Relaxed point defects in TaPd12Al3 (P4/mmm)

Each is one defect in a periodic cell, named by the atoms that it adds and removes. Nearby atoms may have rearranged, and its site needn't be the most stable one. Unless it was free, the lattice is the bulk crystal's, which may come from another functional.

One interstitial H atom (Al12HPd48Ta4), relaxed in r2SCAN with the lattice free:
65
Lattice="7.7788 0 -0.0006 -7.7788 7.8618 0.0005 19.4458 -19.6545 15.4467" pbc="T T T"
Ta 3.879 0.012 0.02
Ta 3.879 3.893 0.02
Pd -0.01 1.952 1.727
Pd 3.879 -1.978 1.852
Pd 1.93 -0.005 1.914
Pd 5.826 -0.006 1.916
Pd -1.952 3.911 1.916
Pd 1.93 3.91 1.914
Pd 7.767 -1.978 1.954
Pd 3.876 1.952 2.15
Pd 1.971 -1.978 3.841
Pd 5.786 -1.978 3.843
Al 3.876 -3.857 3.912
Al 3.876 -0.1 3.912
Pd -1.612 1.952 3.869
Pd 1.59 1.952 3.874
Al 7.771 -3.898 3.992
Al 7.771 -0.059 3.992
Pd 11.66 -5.909 5.365
Pd 7.769 -1.978 5.733
Pd 5.817 -3.964 5.786
Pd 9.724 -3.961 5.788
Pd 3.878 -1.978 5.804
Pd 1.945 0.004 5.789
Pd 5.817 0.007 5.786
Pd 7.774 -5.909 6.203
Al 11.672 -7.998 7.697
Al 15.533 -7.995 7.692
Pd 10.193 -5.909 7.69
Pd 13.155 -5.909 7.705
Al 3.893 -3.82 7.697
Al 7.755 -3.823 7.692
Pd 5.861 -1.978 7.705
Pd 9.674 -1.978 7.705
Pd 7.753 -5.909 9.183
Pd 13.598 -11.823 9.623
Pd 17.499 -11.808 9.625
Pd 11.661 -9.84 9.605
Pd 9.72 -7.872 9.626
Pd 13.598 -7.858 9.623
H 9.678 -5.909 9.578
Pd 15.545 -9.84 9.675
Pd 11.674 -5.909 10.056
Al 15.532 -11.745 11.434
Al 15.532 -7.935 11.434
Pd 13.938 -13.771 11.546
Al 11.67 -11.711 11.507
Al 11.67 -7.97 11.507
Pd 17.14 -13.771 11.555
Pd 9.753 -9.84 11.576
Pd 13.565 -9.84 11.572
Pd 19.432 -13.771 13.289
Pd 17.485 -15.731 13.504
Pd 21.382 -15.731 13.504
Pd 13.603 -11.812 13.504
Pd 17.485 -11.812 13.504
Pd 15.546 -9.84 13.464
Pd 11.657 -9.84 13.571
Pd 15.543 -13.771 13.689
Pd 21.475 -17.702 15.44
Pd 25.174 -17.702 15.442
Ta 19.434 -15.709 15.4
Pd 17.58 -13.771 15.429
Pd 21.289 -13.771 15.429
Ta 19.434 -11.833 15.4

One Ta vacancy (Al15Pd60Ta4), relaxed in r2SCAN:
79
Lattice="-3.8954 -7.7907 0 -7.7907 3.8954 0 3.8954 0 -15.5013" pbc="T T T"
Pd -1.977 -5.76 -15.49
Ta -3.9 -3.913 -15.467
Ta 0.009 -3.897 -15.483
Pd -5.845 -1.808 -15.471
Pd 1.958 -0.018 -13.78
Pd -5.839 -3.922 -13.671
Pd -0.012 -5.826 -13.587
Pd 0.013 -1.94 -13.589
Pd -1.954 0.012 -13.596
Pd -3.904 1.943 -13.561
Pd -3.878 -5.87 -13.517
Pd -3.897 -1.95 -13.538
Pd -1.958 -3.901 -13.423
Pd -5.833 0.029 -13.375
Pd -5.916 -2.141 -11.657
Pd -1.888 -6.187 -11.597
Al -0.015 -3.974 -11.638
Al -3.989 -3.925 -11.614
Pd -1.889 -1.793 -11.642
Pd 1.92 -1.611 -11.593
Al -3.837 0.081 -11.605
Pd -1.962 1.975 -11.612
Al -7.741 -3.939 -11.517
Al -0.032 0.025 -11.496
Pd -1.964 -3.917 -10.018
Pd -5.842 0.009 -10.027
Pd -3.901 -1.945 -9.781
Pd -3.89 -5.851 -9.703
Pd -3.903 1.953 -9.683
Pd -5.84 -3.867 -9.572
Pd 0.003 -1.981 -9.627
Pd -7.793 -1.926 -9.608
Pd -1.953 -0.025 -9.595
Pd 1.949 -0.002 -9.253
Pd -2.016 -5.424 -7.75
Al 0 -3.895 -7.751
Pd -2.029 -2.238 -7.755
Al -3.783 -0.064 -7.754
Al -0.113 -0.046 -7.766
Pd -5.774 1.528 -7.751
Pd -1.948 1.948 -7.751
Al -7.677 -3.85 -7.735
Al -4.008 -3.831 -7.747
Pd -5.762 -1.657 -7.747
Pd -9.739 -3.894 -6.248
Pd -5.837 -3.87 -5.906
Pd 0.003 -1.97 -5.893
Pd -7.794 -1.915 -5.875
Pd -1.95 -0.028 -5.93
Pd -3.887 -5.848 -5.818
Pd -3.9 1.955 -5.798
Pd -3.889 -1.95 -5.72
Pd -1.948 -3.904 -5.475
Pd -5.827 0.022 -5.483
Al -7.759 -3.92 -4.005
Al -0.05 0.043 -3.985
Pd -5.829 -5.87 -3.89
Al -3.953 -3.976 -3.897
Pd -9.711 -2.284 -3.908
Pd -5.902 -2.102 -3.859
Al -3.802 0.03 -3.887
Al -7.776 0.079 -3.863
Pd -5.903 2.292 -3.904
Pd -1.875 -1.754 -3.845
Pd -1.958 -3.925 -2.126
Pd -5.833 0.005 -2.078
Pd -3.894 -1.946 -1.963
Pd -3.912 1.974 -1.985
Pd -3.887 -5.838 -1.941
Pd -5.837 -3.907 -1.905
Pd -7.804 -1.955 -1.912
Pd -7.779 1.931 -1.914
Pd -1.951 0.027 -1.831
Pd -9.748 -3.877 -1.721
Pd -1.945 -2.087 -0.031
Pd -5.843 -1.948 0
Ta -7.8 0.001 -0.018
Ta -3.891 0.017 -0.035
Pd -5.814 1.865 -0.012

One Pd vacancy (Al15Pd59Ta5), relaxed in r2SCAN:
79
Lattice="-3.8954 -7.7907 0 -7.7907 3.8954 0 3.8954 0 -15.5013" pbc="T T T"
Pd -1.938 -1.896 -15.46
Pd 1.928 -1.86 -15.492
Ta -3.893 0.006 -15.484
Ta -0.008 0.006 -15.453
Pd -1.96 -3.909 -13.673
Pd 0.014 -5.853 -13.58
Pd -5.838 -3.875 -13.6
Pd -3.917 -1.937 -13.572
Pd -5.855 -0.024 -13.628
Pd -3.898 1.951 -13.602
Pd -3.891 -5.837 -13.527
Pd -0.002 -1.964 -13.5
Pd -1.952 0.01 -13.442
Pd 1.96 0 -13.431
Pd -1.861 -5.622 -11.597
Pd -2.044 -2.173 -11.598
Al 0.003 0.004 -11.589
Pd -5.748 1.74 -11.597
Pd -2.035 2.138 -11.597
Al -7.742 -3.819 -11.484
Pd -5.849 -1.937 -11.531
Al -3.938 -0.081 -11.481
Al -3.963 -3.87 -11.432
Al 0.055 -3.921 -11.433
Pd -1.966 -0.015 -9.919
Pd 1.971 0.01 -9.922
Pd -3.904 -5.841 -9.784
Pd 0.01 -1.951 -9.789
Pd -3.894 1.945 -9.577
Pd -3.925 -1.965 -9.484
Pd -7.765 -1.931 -9.485
Pd -5.861 -3.863 -9.391
Pd -1.948 -3.895 -9.424
Pd -5.827 -0.034 -9.383
Pd -2.07 -6.102 -7.75
Al -3.879 -4.029 -7.751
Al -7.876 -3.939 -7.752
Al -0.016 -3.762 -7.751
Pd -1.825 -1.689 -7.751
Al 0 0 -7.751
Pd -1.837 1.699 -7.75
Pd -5.954 2.197 -7.751
Al -3.81 0.044 -7.75
Pd -5.859 -3.861 -6.118
Pd -1.947 -3.896 -6.078
Pd -5.825 -0.032 -6.11
Pd -3.921 -1.964 -6.016
Pd -7.761 -1.931 -6.017
Pd -3.896 1.95 -5.924
Pd -3.905 -5.84 -5.713
Pd 0.009 -1.95 -5.718
Pd -9.72 -3.88 -5.582
Pd -1.971 -0.01 -5.579
Al -3.95 -3.87 -4.069
Al -7.723 -0.026 -4.07
Al -7.748 -3.815 -4.021
Pd -5.837 -1.958 -3.971
Al -3.944 -0.076 -4.018
Pd -5.939 -5.635 -3.904
Pd -1.852 -5.618 -3.903
Pd -2.035 -2.169 -3.905
Al -0.003 -0.004 -3.912
Pd -5.755 1.758 -3.904
Pd -9.734 -3.906 -2.059
Pd -1.96 0 -2.07
Pd -3.893 -5.826 -2.001
Pd -7.795 1.941 -1.975
Pd -5.831 -3.872 -1.874
Pd -7.769 -1.959 -1.93
Pd -3.909 -1.938 -1.922
Pd -5.848 -0.02 -1.901
Pd -3.893 1.945 -1.899
Pd -1.936 -3.882 -1.828
Pd -5.823 -5.931 -0.009
Ta -7.793 -3.902 -0.017
Ta -3.895 -3.895 0
Pd -9.748 -2 -0.042
Ta 0.008 -0.006 -0.049
Pd -5.843 1.948 0

One Al vacancy (Al14Pd60Ta5), relaxed in r2SCAN:
79
Lattice="-3.8954 -7.7907 0 -7.7907 3.8954 0 3.8954 0 -15.5013" pbc="T T T"
Pd -1.956 -5.755 -15.477
Ta -3.92 -3.891 -15.477
Ta 0.017 -0.003 -15.494
Pd -1.959 1.993 -15.494
Ta -7.789 -3.893 -15.435
Pd -1.957 -0.011 -13.696
Pd -3.907 -5.848 -13.588
Pd -3.883 -1.947 -13.587
Pd -0.01 -1.935 -13.571
Pd -5.846 0.007 -13.609
Pd 1.939 -0.016 -13.601
Pd 0 -5.833 -13.544
Pd -5.825 -3.901 -13.48
Pd -3.89 1.922 -13.541
Pd -1.937 -3.87 -13.442
Pd -2.037 -5.947 -11.643
Al -3.924 -3.922 -11.563
Pd 1.904 -2 -11.608
Pd -5.769 -1.8 -11.639
Pd -1.963 -1.681 -11.59
Pd -1.877 1.67 -11.59
Al 0.058 -3.895 -11.544
Al -3.905 0.044 -11.453
Al 0.064 -0.036 -11.455
Pd -5.874 -3.9 -9.953
Pd -1.943 -3.886 -9.951
Pd -7.796 -1.936 -9.751
Pd -0.002 -1.952 -9.659
Pd -3.897 1.933 -9.699
Pd -3.909 -5.819 -9.608
Pd -3.894 -1.97 -9.637
Pd -5.842 -0.03 -9.579
Pd 1.947 0.028 -9.614
Pd -1.943 -0.006 -9.31
Al -3.916 -3.898 -7.791
Al -7.884 -3.832 -7.798
Al -7.718 -0.061 -7.78
Al -3.976 -0.017 -7.767
Al 0.115 0.031 -7.769
Pd -5.812 1.968 -7.755
Pd -1.883 -5.611 -7.749
Pd -5.928 -5.481 -7.75
Pd -1.916 -2.307 -7.749
Pd -5.909 -2.202 -7.749
Pd -1.941 0.001 -6.193
Pd -3.903 -5.816 -5.897
Pd -9.731 -3.872 -5.896
Pd -3.893 -1.963 -5.868
Pd -5.846 -0.024 -5.934
Pd 0.002 -1.953 -5.842
Pd -3.89 1.946 -5.795
Pd -7.794 -1.945 -5.749
Pd -1.948 -3.889 -5.559
Pd -5.852 -3.894 -5.545
Al 0.028 -0.022 -4.066
Al -7.75 0.027 -3.954
Al -3.907 0.017 -4.049
Pd -5.794 -6.099 -3.906
Pd -2.013 -5.965 -3.858
Al -7.848 -3.917 -3.942
Al -3.899 -3.895 -3.921
Pd -5.802 -1.79 -3.858
Pd -1.96 -1.694 -3.907
Pd -5.854 1.926 -3.889
Pd -5.857 -3.913 -2.064
Pd -1.95 -3.885 -2.027
Pd -7.796 -1.94 -1.953
Pd -3.904 -5.842 -1.898
Pd -9.739 -3.909 -1.905
Pd -3.883 -1.949 -1.928
Pd -5.833 0.016 -1.867
Pd -3.887 1.938 -1.944
Pd -7.798 1.955 -1.944
Pd -1.935 0.011 -1.804
Ta -3.894 -3.91 -0.003
Pd -5.841 -2.038 -0.027
Pd -1.939 -1.988 -0.002
Pd -9.736 -1.949 0
Ta -7.795 0.013 -0.021
